Relaxed structures: Pmmn Cu3Sn(100) on P42/mnm TaO2(100)

1 cell of Cu3Sn(100) on 2 of TaO2(100), with [001] along [010]; the film is strained by +4.5% and +4.0% in the plane and −3.5% along its normal. The learned potential PET-MAD placed the film on the substrate, for up to three pairs of terminations. DFT then relaxed up to 6 Å on each side of the interface, with the rest of the substrate held and the rest of the film rigid, and the same atoms of each slab alone.

The strained slab of Pmmn Cu3Sn(100) alone (18 Cu and 6 Sn atoms), relaxed in r2SCAN+rVV10:
24
Lattice="0 4.948 0 -5.7068 0 0 0 0 24" pbc="T T F"
Sn -0.017 1.697 6.65
Cu -2.869 1.211 7.034
Cu -4.463 4.181 6.963
Cu -1.279 4.178 6.962
Cu -4.399 0.757 8.94
Cu -1.34 0.755 8.94
Sn -2.871 3.216 8.892
Cu -0.017 3.323 8.973
Cu -2.87 1.306 10.938
Cu -4.38 4.161 10.97
Cu -1.361 4.16 10.969
Sn -0.017 1.659 11.069
Cu -4.251 0.684 13.041
Cu -1.491 0.682 13.041
Sn -2.869 3.175 12.967
Cu -0.017 3.461 13.064
Cu -2.871 1.497 15.041
Sn -0.019 1.593 15.137
Cu -4.214 4.069 15.062
Cu -1.528 4.067 15.063
Cu -0.014 3.6 16.994
Cu -4.129 0.65 17.051
Cu -1.615 0.642 17.051
Sn -2.875 3.144 17.355
